Relaxed structures from a DFT study of MoO(CH3)F3 adsorbed on Mo(110)

They can include metastable forms and reference structures, such as a clean host or a free molecule. Learned potentials proposed many of the starting structures, and made any amorphous part.

A slab (CF3H3Mo65O), relaxed in rev-vdW-DF2 with the first 32 atoms held:
73
Lattice="10.9074 0 0 -3.6358 10.2836 0 0 0 25" pbc="T T F"
Mo 0 0 6
Mo 2.727 0 6
Mo 5.454 0 6
Mo 8.181 0 6
Mo -0.909 2.571 6
Mo 1.818 2.571 6
Mo 4.545 2.571 6
Mo 7.272 2.571 6
Mo -1.818 5.142 6
Mo 0.909 5.142 6
Mo 3.636 5.142 6
Mo 6.363 5.142 6
Mo -2.727 7.713 6
Mo 0 7.713 6
Mo 2.727 7.713 6
Mo 5.454 7.713 6
Mo 0.909 1.285 8.226
Mo 3.636 1.285 8.226
Mo 6.363 1.285 8.226
Mo 9.089 1.285 8.226
Mo 0 3.856 8.226
Mo 2.727 3.856 8.226
Mo 5.454 3.856 8.226
Mo 8.181 3.856 8.226
Mo -0.909 6.427 8.226
Mo 1.818 6.427 8.226
Mo 4.545 6.427 8.226
Mo 7.272 6.427 8.226
Mo -1.818 8.998 8.226
Mo 0.909 8.998 8.226
Mo 3.636 8.998 8.226
Mo 6.363 8.998 8.226
Mo 4.529 2.528 10.424
Mo 3.631 5.145 10.444
Mo -0.001 0.006 10.454
Mo 1.81 2.578 10.457
Mo 7.256 2.568 10.479
Mo 9.981 2.59 10.476
Mo 0.908 5.146 10.455
Mo 6.366 5.147 10.485
Mo 9.074 5.15 10.478
Mo -2.716 7.727 10.454
Mo 0.007 7.712 10.466
Mo 2.755 7.695 10.475
Mo 5.469 7.698 10.484
Mo -0.912 10.274 10.47
Mo 1.836 10.262 10.451
Mo 4.542 10.279 10.462
Mo 9.173 1.241 12.572
Mo 0.924 1.291 12.613
Mo 3.63 1.276 12.556
Mo -0.01 3.864 12.585
Mo 2.719 3.854 12.599
Mo 5.343 3.886 12.561
Mo -0.875 6.438 12.582
Mo 1.849 6.413 12.585
Mo -1.786 9.022 12.582
Mo 0.939 9.016 12.6
Mo 3.647 9.04 12.601
Mo 6.373 9.035 12.595
Mo 6.415 1.282 12.673
Mo 7.317 6.516 12.668
Mo 8.17 3.885 12.829
Mo 4.543 6.44 12.795
O 6.54 2.906 13.931
H 9.071 3.563 14.647
Mo 6.344 4.855 14.746
F 7.358 6.608 14.8
F 4.796 6.334 14.868
C 8.326 4.162 15.299
H 8.923 4.963 15.755
F 5.178 3.957 15.937
H 8.047 3.39 16.038

A slab (CF3H3Mo65O), relaxed in rev-vdW-DF2 with the first 32 atoms held:
73
Lattice="10.9074 0 0 -3.6358 10.2836 0 0 0 25" pbc="T T F"
Mo 0 0 6
Mo 2.727 0 6
Mo 5.454 0 6
Mo 8.181 0 6
Mo -0.909 2.571 6
Mo 1.818 2.571 6
Mo 4.545 2.571 6
Mo 7.272 2.571 6
Mo -1.818 5.142 6
Mo 0.909 5.142 6
Mo 3.636 5.142 6
Mo 6.363 5.142 6
Mo -2.727 7.713 6
Mo 0 7.713 6
Mo 2.727 7.713 6
Mo 5.454 7.713 6
Mo 0.909 1.285 8.226
Mo 3.636 1.285 8.226
Mo 6.363 1.285 8.226
Mo 9.089 1.285 8.226
Mo 0 3.856 8.226
Mo 2.727 3.856 8.226
Mo 5.454 3.856 8.226
Mo 8.181 3.856 8.226
Mo -0.909 6.427 8.226
Mo 1.818 6.427 8.226
Mo 4.545 6.427 8.226
Mo 7.272 6.427 8.226
Mo -1.818 8.998 8.226
Mo 0.909 8.998 8.226
Mo 3.636 8.998 8.226
Mo 6.363 8.998 8.226
Mo 4.502 2.532 10.429
Mo 1.791 2.58 10.433
Mo 7.282 2.559 10.445
Mo -0.002 0.013 10.454
Mo 8.187 0.003 10.451
Mo 9.975 2.589 10.483
Mo 0.916 5.126 10.479
Mo 3.629 5.133 10.481
Mo 6.384 5.137 10.471
Mo 9.08 5.152 10.488
Mo -2.717 7.727 10.455
Mo 0.011 7.697 10.453
Mo 2.737 7.706 10.469
Mo 5.457 7.717 10.457
Mo -0.913 10.272 10.487
Mo 1.824 10.274 10.482
Mo 5.491 3.794 12.499
Mo 6.42 1.224 12.602
Mo 0.929 1.313 12.601
Mo 3.53 1.348 12.598
Mo 9.045 1.288 12.598
Mo 0.093 3.867 12.597
Mo -0.896 6.448 12.603
Mo 1.748 6.531 12.601
Mo 3.71 8.898 12.617
Mo -1.828 8.999 12.562
Mo 6.328 9.034 12.579
Mo 2.767 3.875 12.718
Mo 4.518 6.413 12.707
Mo 7.316 6.466 12.692
Mo 0.95 8.976 12.656
Mo 8.181 3.873 12.821
O 4.288 4.744 13.963
F 4.79 0.444 14.077
H 7.372 7.531 14.45
Mo 6.376 4.626 14.624
F 8.305 4 14.987
C 7.033 6.63 15.09
H 6.189 7.063 15.655
H 7.894 6.45 15.758
F 5.817 3.32 15.889

A slab (CF3H3Mo65O), relaxed in rev-vdW-DF2 with the first 32 atoms held:
73
Lattice="10.9074 0 0 -3.6358 10.2836 0 0 0 25" pbc="T T F"
Mo 0 0 6
Mo 2.727 0 6
Mo 5.454 0 6
Mo 8.181 0 6
Mo -0.909 2.571 6
Mo 1.818 2.571 6
Mo 4.545 2.571 6
Mo 7.272 2.571 6
Mo -1.818 5.142 6
Mo 0.909 5.142 6
Mo 3.636 5.142 6
Mo 6.363 5.142 6
Mo -2.727 7.713 6
Mo 0 7.713 6
Mo 2.727 7.713 6
Mo 5.454 7.713 6
Mo 0.909 1.285 8.226
Mo 3.636 1.285 8.226
Mo 6.363 1.285 8.226
Mo 9.089 1.285 8.226
Mo 0 3.856 8.226
Mo 2.727 3.856 8.226
Mo 5.454 3.856 8.226
Mo 8.181 3.856 8.226
Mo -0.909 6.427 8.226
Mo 1.818 6.427 8.226
Mo 4.545 6.427 8.226
Mo 7.272 6.427 8.226
Mo -1.818 8.998 8.226
Mo 0.909 8.998 8.226
Mo 3.636 8.998 8.226
Mo 6.363 8.998 8.226
Mo 0.905 5.143 10.443
Mo 6.39 5.136 10.447
Mo 3.672 5.17 10.422
Mo 7.261 10.265 10.448
Mo 2.714 0.014 10.484
Mo 5.429 0.011 10.478
Mo 8.172 0 10.455
Mo -0.886 2.56 10.485
Mo 1.816 2.569 10.487
Mo 4.543 2.587 10.477
Mo 7.276 2.576 10.462
Mo -1.792 5.121 10.475
Mo -2.723 7.706 10.468
Mo -0.005 7.713 10.455
Mo 2.717 7.719 10.458
Mo 5.461 7.717 10.468
Mo 6.421 1.217 12.577
Mo 9.058 1.259 12.596
Mo 8.141 3.831 12.597
Mo 2.674 3.972 12.573
Mo -0.886 6.398 12.587
Mo 1.812 6.445 12.593
Mo 4.553 6.434 12.554
Mo 7.267 6.387 12.6
Mo -1.813 8.957 12.586
Mo 0.9 9.006 12.597
Mo 3.636 8.978 12.615
Mo 6.347 8.954 12.577
Mo 0.809 1.192 12.673
Mo 5.471 3.811 12.672
Mo 3.643 1.26 12.79
Mo 0.008 3.842 12.77
O 4.006 3.112 13.917
Mo 2.084 2.622 14.686
F 0.75 1.069 14.803
F 0.213 3.596 14.846
F 3.308 1.036 14.993
H 3.551 4.737 15.774
H 1.786 5.162 15.826
C 2.526 4.353 15.857
H 2.407 3.812 16.827

A slab (CF3H3Mo65O), relaxed in rev-vdW-DF2 with the first 32 atoms held:
73
Lattice="10.9074 0 0 -3.6358 10.2836 0 0 0 25" pbc="T T F"
Mo 0 0 6
Mo 2.727 0 6
Mo 5.454 0 6
Mo 8.181 0 6
Mo -0.909 2.571 6
Mo 1.818 2.571 6
Mo 4.545 2.571 6
Mo 7.272 2.571 6
Mo -1.818 5.142 6
Mo 0.909 5.142 6
Mo 3.636 5.142 6
Mo 6.363 5.142 6
Mo -2.727 7.713 6
Mo 0 7.713 6
Mo 2.727 7.713 6
Mo 5.454 7.713 6
Mo 0.909 1.285 8.226
Mo 3.636 1.285 8.226
Mo 6.363 1.285 8.226
Mo 9.089 1.285 8.226
Mo 0 3.856 8.226
Mo 2.727 3.856 8.226
Mo 5.454 3.856 8.226
Mo 8.181 3.856 8.226
Mo -0.909 6.427 8.226
Mo 1.818 6.427 8.226
Mo 4.545 6.427 8.226
Mo 7.272 6.427 8.226
Mo -1.818 8.998 8.226
Mo 0.909 8.998 8.226
Mo 3.636 8.998 8.226
Mo 6.363 8.998 8.226
Mo 4.509 2.543 10.422
Mo 1.79 2.577 10.448
Mo 7.275 2.569 10.443
Mo -2.716 7.731 10.448
Mo 8.185 0 10.455
Mo 10.903 0.006 10.468
Mo 9.972 2.592 10.474
Mo 0.905 5.137 10.462
Mo 3.638 5.125 10.476
Mo 6.365 5.143 10.488
Mo 9.066 5.153 10.486
Mo 0.008 7.713 10.454
Mo 2.751 7.702 10.477
Mo 5.467 7.698 10.483
Mo -0.916 10.279 10.468
Mo 1.828 10.277 10.458
Mo 0.915 1.326 12.599
Mo 3.629 1.279 12.555
Mo 6.368 1.269 12.594
Mo 9.066 1.318 12.586
Mo 5.508 3.741 12.575
Mo 0.039 3.883 12.597
Mo -0.879 6.454 12.597
Mo 1.757 6.497 12.576
Mo -1.802 9.042 12.578
Mo 0.908 9.018 12.615
Mo 3.645 8.991 12.596
Mo 6.358 9.039 12.586
Mo 2.709 3.903 12.671
Mo 7.369 6.521 12.674
Mo 8.178 3.867 12.774
Mo 4.536 6.45 12.786
O 4.174 4.601 13.917
Mo 6.091 5.099 14.688
F 7.965 4.13 14.845
F 7.421 6.653 14.807
F 4.857 6.682 14.989
H 6.4 2.563 15.837
H 4.633 2.972 15.765
C 5.653 3.366 15.859
H 5.755 3.908 16.829

A slab (CF3H3Mo65O), relaxed in rev-vdW-DF2 with the first 32 atoms held:
73
Lattice="10.9074 0 0 -3.6358 10.2836 0 0 0 25" pbc="T T F"
Mo 0 0 6
Mo 2.727 0 6
Mo 5.454 0 6
Mo 8.181 0 6
Mo -0.909 2.571 6
Mo 1.818 2.571 6
Mo 4.545 2.571 6
Mo 7.272 2.571 6
Mo -1.818 5.142 6
Mo 0.909 5.142 6
Mo 3.636 5.142 6
Mo 6.363 5.142 6
Mo -2.727 7.713 6
Mo 0 7.713 6
Mo 2.727 7.713 6
Mo 5.454 7.713 6
Mo 0.909 1.285 8.226
Mo 3.636 1.285 8.226
Mo 6.363 1.285 8.226
Mo 9.089 1.285 8.226
Mo 0 3.856 8.226
Mo 2.727 3.856 8.226
Mo 5.454 3.856 8.226
Mo 8.181 3.856 8.226
Mo -0.909 6.427 8.226
Mo 1.818 6.427 8.226
Mo 4.545 6.427 8.226
Mo 7.272 6.427 8.226
Mo -1.818 8.998 8.226
Mo 0.909 8.998 8.226
Mo 3.636 8.998 8.226
Mo 6.363 8.998 8.226
Mo 2.728 7.722 10.444
Mo 7.276 10.265 10.437
Mo 2.716 0.005 10.457
Mo 5.459 0 10.45
Mo 8.186 0.001 10.466
Mo -0.905 2.561 10.461
Mo 1.798 2.573 10.486
Mo 4.548 2.574 10.458
Mo 7.271 2.572 10.455
Mo 0.918 5.132 10.52
Mo 6.362 5.148 10.454
Mo 9.087 5.143 10.463
Mo 3.626 5.154 10.468
Mo -2.724 7.71 10.451
Mo 0.007 7.706 10.481
Mo 5.45 7.708 10.469
Mo 3.753 1.205 12.574
Mo 6.393 1.294 12.614
Mo 9.089 1.257 12.558
Mo 5.48 3.855 12.591
Mo 8.15 3.873 12.581
Mo 4.536 6.435 12.595
Mo 7.322 6.445 12.606
Mo -0.976 6.525 12.635
Mo 0.933 9.024 12.575
Mo 3.626 8.99 12.582
Mo 6.393 9.012 12.598
Mo -1.846 9.08 12.61
Mo 0.95 1.284 12.669
Mo 2.844 3.802 12.728
Mo -0.102 3.882 12.717
Mo 1.833 6.367 12.721
O 1.308 2.901 13.905
F 0.414 6.69 14.408
H -1.195 3.774 14.533
Mo 1.584 4.808 14.779
F 3.351 3.818 14.939
C -0.442 4.255 15.256
H -0.969 5.108 15.705
H -0.296 3.43 15.976
F 2.255 5.963 16.105
